Relaxed structures from a DFT study of Ni at the Σ5 (310)[001] symmetric tilt grain boundary in bcc Mo

They can include metastable forms and reference structures, such as a clean host or a free molecule. Learned potentials proposed many of the starting structures, and made any amorphous part.

A slab (Mo130Ni), relaxed in r2SCAN with the first 15 atoms held:
131
Lattice="7.8769 4.9818 0 -7.8769 4.9818 0 0 0 37.72" pbc="T T F"
Mo -1.161 1.522 17.173
Mo 1.989 1.522 17.173
Mo -2.737 6.504 17.173
Mo 0.414 6.504 17.173
Mo 3.565 6.504 17.173
Mo -4.721 4.457 18.357
Mo -1.57 4.457 18.357
Mo 1.581 4.457 18.357
Mo 4.732 4.457 18.357
Mo 0.005 9.439 18.357
Mo -1.973 1.498 19.564
Mo 1.178 1.498 19.564
Mo -3.548 6.48 19.564
Mo -0.397 6.48 19.564
Mo 2.754 6.48 19.564
Mo -2.825 3.409 6.492
Mo 0.326 3.409 6.492
Mo 3.477 3.409 6.492
Mo -1.25 8.39 6.492
Mo 1.901 8.39 6.492
Mo -1.253 1.572 7.282
Mo 1.898 1.573 7.282
Mo -2.828 6.554 7.282
Mo 0.323 6.554 7.282
Mo 3.473 6.554 7.282
Mo -4.405 4.506 8.245
Mo -1.254 4.506 8.245
Mo 1.897 4.506 8.245
Mo 5.048 4.506 8.245
Mo 0.321 9.488 8.245
Mo -2.826 2.5 9.289
Mo 0.324 2.5 9.289
Mo 3.475 2.499 9.289
Mo -1.251 7.481 9.289
Mo 1.9 7.481 9.289
Mo -5.978 5.488 10.256
Mo -2.827 5.488 10.256
Mo 0.323 5.488 10.256
Mo 3.474 5.488 10.256
Mo 6.625 5.488 10.256
Mo -4.4 3.506 11.27
Mo -1.25 3.506 11.27
Mo 1.901 3.506 11.27
Mo 5.052 3.506 11.27
Mo 0.326 8.488 11.27
Mo 0.32 1.516 12.264
Mo -4.407 6.498 12.265
Mo -1.256 6.498 12.264
Mo 1.895 6.498 12.264
Mo 5.046 6.498 12.264
Mo -5.982 4.506 13.257
Mo -2.831 4.506 13.257
Mo 0.319 4.506 13.257
Mo 3.47 4.506 13.257
Mo 6.621 4.506 13.257
Mo -1.253 2.52 14.249
Mo 1.898 2.52 14.248
Mo -2.829 7.502 14.248
Mo 0.322 7.502 14.249
Mo 3.473 7.502 14.249
Mo 0.327 0.511 15.247
Mo -4.399 5.493 15.247
Mo -1.248 5.493 15.247
Mo 1.903 5.493 15.247
Mo 5.054 5.493 15.247
Mo -2.841 3.52 16.249
Mo 0.31 3.52 16.249
Mo 3.461 3.52 16.249
Mo -1.266 8.502 16.249
Mo 1.885 8.502 16.249
Mo -3.456 3.494 20.469
Mo -0.305 3.494 20.467
Mo 2.846 3.494 20.467
Mo -1.879 8.476 20.469
Mo 1.271 8.475 20.467
Mo -0.318 0.481 21.473
Mo -5.045 5.463 21.473
Mo -1.894 5.462 21.473
Mo 1.257 5.463 21.476
Mo 4.408 5.462 21.473
Mo -1.887 2.494 22.483
Mo 1.265 2.494 22.486
Mo -3.462 7.475 22.483
Mo -0.311 7.476 22.485
Mo 2.839 7.475 22.485
Mo -6.608 4.479 23.46
Mo -3.458 4.48 23.464
Mo -0.306 4.479 23.462
Mo 2.844 4.479 23.462
Mo 5.995 4.48 23.465
Mo -0.306 1.488 24.459
Mo -5.034 6.47 24.459
Mo -1.883 6.469 24.455
Mo 1.268 6.472 24.465
Mo 4.42 6.469 24.455
Mo -5.041 3.486 25.465
Mo -1.89 3.485 25.456
Mo 1.262 3.486 25.465
Mo 4.414 3.485 25.456
Mo -0.312 8.468 25.465
Mo -6.614 5.469 26.451
Mo -3.462 5.473 26.455
Mo -0.311 5.473 26.454
Mo 2.836 5.474 26.454
Mo 5.987 5.474 26.456
Mo -3.463 2.472 27.451
Mo -0.311 2.478 27.463
Mo 2.847 2.478 27.463
Mo -1.878 7.454 27.451
Mo 1.268 7.454 27.478
Mo -5.035 4.468 28.44
Mo -1.891 4.473 28.416
Mo 1.268 4.47 28.44
Mo 4.427 4.473 28.416
Mo -0.305 9.45 28.44
Mo 1.268 1.481 29.435
Mo -1.888 1.498 29.472
Mo -3.453 6.48 29.472
Mo -0.304 6.467 29.483
Mo 2.839 6.467 29.483
Mo -3.467 3.527 30.423
Mo -1.885 8.509 30.421
Mo -0.359 3.543 30.463
Mo 2.886 3.542 30.464
Mo 1.262 8.547 30.475
Mo -1.917 5.384 31.234
Mo 4.452 5.382 31.235
Mo -0.317 0.41 31.267
Mo 1.267 5.326 31.252
Mo -5.026 5.392 31.266
Ni 1.263 2.363 31.889

A slab (Mo129Ni), relaxed in r2SCAN with the first 15 atoms held:
130
Lattice="7.8769 4.9818 0 -7.8769 4.9818 0 0 0 37.72" pbc="T T F"
Mo -1.161 1.522 17.173
Mo 1.989 1.522 17.173
Mo -2.737 6.504 17.173
Mo 0.414 6.504 17.173
Mo 3.565 6.504 17.173
Mo -4.721 4.457 18.357
Mo -1.57 4.457 18.357
Mo 1.581 4.457 18.357
Mo 4.732 4.457 18.357
Mo 0.005 9.439 18.357
Mo -1.973 1.498 19.564
Mo 1.178 1.498 19.564
Mo -3.548 6.48 19.564
Mo -0.397 6.48 19.564
Mo 2.754 6.48 19.564
Mo -2.919 3.441 6.515
Mo 0.327 3.384 6.491
Mo 3.476 3.385 6.49
Mo -1.158 8.42 6.513
Ni 1.901 8.387 6.736
Mo 1.9 1.52 7.261
Mo -1.262 1.575 7.297
Mo 0.292 6.498 7.324
Mo 3.504 6.497 7.327
Mo -2.819 6.557 7.297
Mo -1.269 4.492 8.232
Mo 1.899 4.491 8.229
Mo 5.065 4.491 8.232
Mo -4.376 4.54 8.28
Mo 0.295 9.521 8.28
Mo -2.837 2.487 9.295
Mo 0.326 2.505 9.284
Mo 3.474 2.507 9.284
Mo -1.238 7.468 9.295
Mo 1.9 7.479 9.25
Mo -5.976 5.49 10.257
Mo -2.818 5.487 10.268
Mo 0.327 5.49 10.266
Mo 3.474 5.49 10.268
Mo 6.62 5.487 10.267
Mo -4.405 3.505 11.269
Mo -1.251 3.507 11.268
Mo 1.902 3.504 11.268
Mo 5.056 3.507 11.268
Mo 0.332 8.486 11.27
Mo 0.32 1.514 12.262
Mo -4.407 6.496 12.262
Mo -1.254 6.496 12.271
Mo 1.896 6.496 12.254
Mo 5.045 6.496 12.271
Mo -5.981 4.503 13.259
Mo -2.83 4.504 13.258
Mo 0.322 4.501 13.259
Mo 3.47 4.501 13.26
Mo 6.622 4.505 13.257
Mo -1.252 2.519 14.249
Mo -2.828 7.5 14.249
Mo 0.323 7.498 14.248
Mo 3.473 7.498 14.248
Mo 1.899 2.517 14.25
Mo 0.329 0.51 15.246
Mo -4.398 5.492 15.247
Mo 1.904 5.492 15.245
Mo -1.246 5.491 15.252
Mo 5.054 5.491 15.251
Mo -2.841 3.519 16.249
Mo 0.311 3.519 16.248
Mo 3.462 3.52 16.249
Mo -1.264 8.501 16.249
Mo 1.886 8.501 16.249
Mo -3.457 3.494 20.467
Mo -0.306 3.493 20.467
Mo 2.845 3.493 20.467
Mo -1.881 8.475 20.467
Mo 1.27 8.475 20.467
Mo -0.32 0.481 21.474
Mo -5.046 5.462 21.474
Mo -1.895 5.463 21.474
Mo 1.256 5.463 21.473
Mo 4.406 5.463 21.474
Mo -1.889 2.494 22.485
Mo 1.262 2.494 22.485
Mo -3.464 7.476 22.485
Mo -0.314 7.476 22.485
Mo 2.837 7.476 22.485
Mo -6.611 4.479 23.461
Mo -3.46 4.479 23.461
Mo -0.309 4.479 23.461
Mo 2.841 4.479 23.461
Mo 5.992 4.479 23.461
Mo -0.31 1.489 24.459
Mo -5.036 6.471 24.459
Mo -1.886 6.471 24.459
Mo 1.265 6.471 24.459
Mo 4.416 6.471 24.459
Mo -5.044 3.486 25.462
Mo -1.893 3.486 25.462
Mo 1.258 3.486 25.462
Mo 4.409 3.486 25.462
Mo -0.317 8.468 25.462
Mo -6.618 5.472 26.452
Mo -3.468 5.472 26.452
Mo -0.317 5.472 26.452
Mo 2.834 5.472 26.452
Mo 5.985 5.472 26.452
Mo -3.463 2.472 27.462
Mo -0.312 2.472 27.462
Mo 2.839 2.472 27.462
Mo -1.887 7.454 27.462
Mo 1.263 7.454 27.462
Mo -5.038 4.468 28.431
Mo -1.887 4.468 28.43
Mo 1.264 4.468 28.431
Mo 4.415 4.468 28.43
Mo -0.312 9.45 28.431
Mo -1.888 1.493 29.476
Mo 1.263 1.493 29.476
Mo -3.463 6.475 29.476
Mo -0.312 6.475 29.476
Mo 2.839 6.475 29.476
Mo -3.468 3.54 30.438
Mo -0.317 3.54 30.438
Mo 2.834 3.54 30.438
Mo -1.893 8.522 30.438
Mo 1.258 8.522 30.438
Mo -0.313 0.396 31.228
Mo -5.039 5.378 31.228
Mo -1.888 5.378 31.228
Mo 1.263 5.378 31.228
Mo 4.413 5.377 31.228

A slab (Mo129Ni), relaxed in r2SCAN with the first 15 atoms held:
130
Lattice="7.8769 4.9818 0 -7.8769 4.9818 0 0 0 37.72" pbc="T T F"
Mo -1.161 1.522 17.173
Mo 1.989 1.522 17.173
Mo -2.737 6.504 17.173
Mo 0.414 6.504 17.173
Mo 3.565 6.504 17.173
Mo -4.721 4.457 18.357
Mo -1.57 4.457 18.357
Mo 1.581 4.457 18.357
Mo 4.732 4.457 18.357
Mo 0.005 9.439 18.357
Mo -1.973 1.498 19.564
Mo 1.178 1.498 19.564
Mo -3.548 6.48 19.564
Mo -0.397 6.48 19.564
Mo 2.754 6.48 19.564
Mo 0.368 3.382 6.477
Mo 3.435 3.384 6.478
Mo -2.799 3.488 6.521
Mo -1.277 8.469 6.519
Mo -1.216 1.583 7.307
Mo 1.9 1.57 7.287
Mo -2.863 6.564 7.307
Mo 0.24 6.538 7.385
Mo 3.558 6.535 7.385
Mo -1.263 4.517 8.238
Mo 1.898 4.513 8.228
Mo 5.059 4.517 8.237
Mo -4.392 4.511 8.27
Mo 0.311 9.493 8.27
Mo 1.9 7.497 9.221
Mo -2.838 2.484 9.295
Mo 0.329 2.513 9.292
Mo 3.471 2.514 9.293
Mo -1.238 7.465 9.294
Mo -5.976 5.482 10.249
Mo -2.833 5.487 10.258
Mo 0.327 5.5 10.291
Mo 3.473 5.5 10.292
Mo 6.634 5.486 10.257
Mo -4.407 3.506 11.271
Mo -1.251 3.51 11.265
Mo 1.902 3.509 11.266
Mo 5.056 3.51 11.265
Mo 0.334 8.488 11.272
Mo 1.896 6.498 12.246
Mo 0.323 1.518 12.263
Mo -4.409 6.5 12.263
Mo -1.252 6.5 12.275
Mo 5.043 6.499 12.274
Mo -5.983 4.506 13.26
Mo -2.831 4.511 13.253
Mo 0.32 4.503 13.263
Mo 3.471 4.503 13.263
Mo 6.621 4.512 13.253
Mo -1.25 2.522 14.249
Mo 1.898 2.518 14.248
Mo -2.831 7.503 14.248
Mo 0.32 7.5 14.246
Mo 3.475 7.501 14.246
Mo 0.328 0.512 15.246
Mo -4.397 5.494 15.247
Mo 1.904 5.496 15.245
Mo -1.245 5.494 15.253
Mo 5.053 5.492 15.253
Mo -2.84 3.521 16.246
Mo 0.311 3.521 16.247
Mo 3.462 3.521 16.248
Mo -1.263 8.503 16.246
Mo 1.887 8.503 16.25
Mo -3.456 3.494 20.467
Mo -0.305 3.494 20.468
Mo 2.845 3.493 20.466
Mo -1.881 8.475 20.468
Mo 1.27 8.476 20.467
Mo -0.32 0.481 21.473
Mo -5.045 5.463 21.477
Mo -1.895 5.462 21.473
Mo 1.257 5.463 21.472
Mo 4.406 5.463 21.473
Mo -1.888 2.494 22.483
Mo 1.263 2.494 22.485
Mo -3.465 7.476 22.485
Mo -0.313 7.476 22.483
Mo 2.839 7.476 22.486
Mo -6.61 4.479 23.461
Mo -3.46 4.479 23.462
Mo -0.309 4.481 23.465
Mo 2.842 4.479 23.46
Mo 5.993 4.481 23.464
Mo -0.31 1.488 24.455
Mo -5.036 6.473 24.465
Mo -1.884 6.47 24.455
Mo 1.267 6.471 24.459
Mo 4.416 6.471 24.459
Mo -5.042 3.487 25.465
Mo -1.89 3.486 25.456
Mo 1.261 3.487 25.465
Mo 4.409 3.486 25.465
Mo -0.317 8.468 25.456
Mo -6.616 5.474 26.454
Mo -3.468 5.474 26.454
Mo -0.318 5.474 26.456
Mo 2.835 5.47 26.451
Mo 5.988 5.474 26.455
Mo -3.458 2.479 27.463
Mo -0.305 2.473 27.45
Mo 2.84 2.473 27.477
Mo -1.891 7.455 27.451
Mo 1.261 7.46 27.463
Mo -5.036 4.471 28.44
Mo -1.877 4.474 28.416
Mo 1.267 4.469 28.44
Mo 4.414 4.469 28.44
Mo -0.319 9.455 28.416
Mo 2.841 6.463 29.436
Mo -1.881 1.499 29.471
Mo 1.268 1.486 29.482
Mo -3.466 6.468 29.483
Mo -0.316 6.481 29.472
Mo -0.313 3.527 30.421
Mo -1.896 8.509 30.422
Mo -3.419 3.543 30.464
Mo 2.834 3.566 30.475
Mo 1.213 8.525 30.463
Mo -0.346 0.404 31.234
Mo -1.853 5.384 31.234
Mo -5.038 5.327 31.253
Mo 1.255 5.392 31.267
Mo 4.423 5.392 31.266
Ni 2.836 7.346 31.889
